Relaxed structures from a DFT study of the gas-phase oxidative addition RhCp + H2 → RhH2Cp

They can include metastable forms and fragments. Learned potentials proposed many of the starting structures.

A free molecule (5 C, 7 H and 1 Rh atoms, singlet), relaxed in ωB97X-D3(BJ):
13
pbc="F F F"
Rh -0.171 1.264 -0.222
C 0.979 -0.278 0.53
H 1.944 -0.102 1.005
C 0.775 -0.649 -0.86
H 1.545 -0.7 -1.628
C -0.6 -0.848 -1.037
H -1.099 -1.08 -1.978
C -1.259 -0.711 0.25
H -2.329 -0.824 0.426
C -0.291 -0.427 1.221
H -0.459 -0.281 2.287
H 0.066 2.403 0.809
H 0.898 2.233 -0.802

An intermediate (5 C, 7 H and 1 Rh atoms, triplet), relaxed in ωB97X-D3(BJ):
13
pbc="F F F"
Rh -0.499 -0.371 1.137
C -0.557 -0.782 -1.077
H -1.305 -1.431 -1.533
C -0.654 0.632 -0.93
H -1.491 1.253 -1.248
C 0.551 1.094 -0.317
H 0.789 2.13 -0.075
C 1.393 -0.03 -0.083
H 2.39 -0.004 0.354
C 0.705 -1.198 -0.545
H 1.098 -2.214 -0.547
H -1.114 0.821 2.222
H -1.305 0.1 2.641
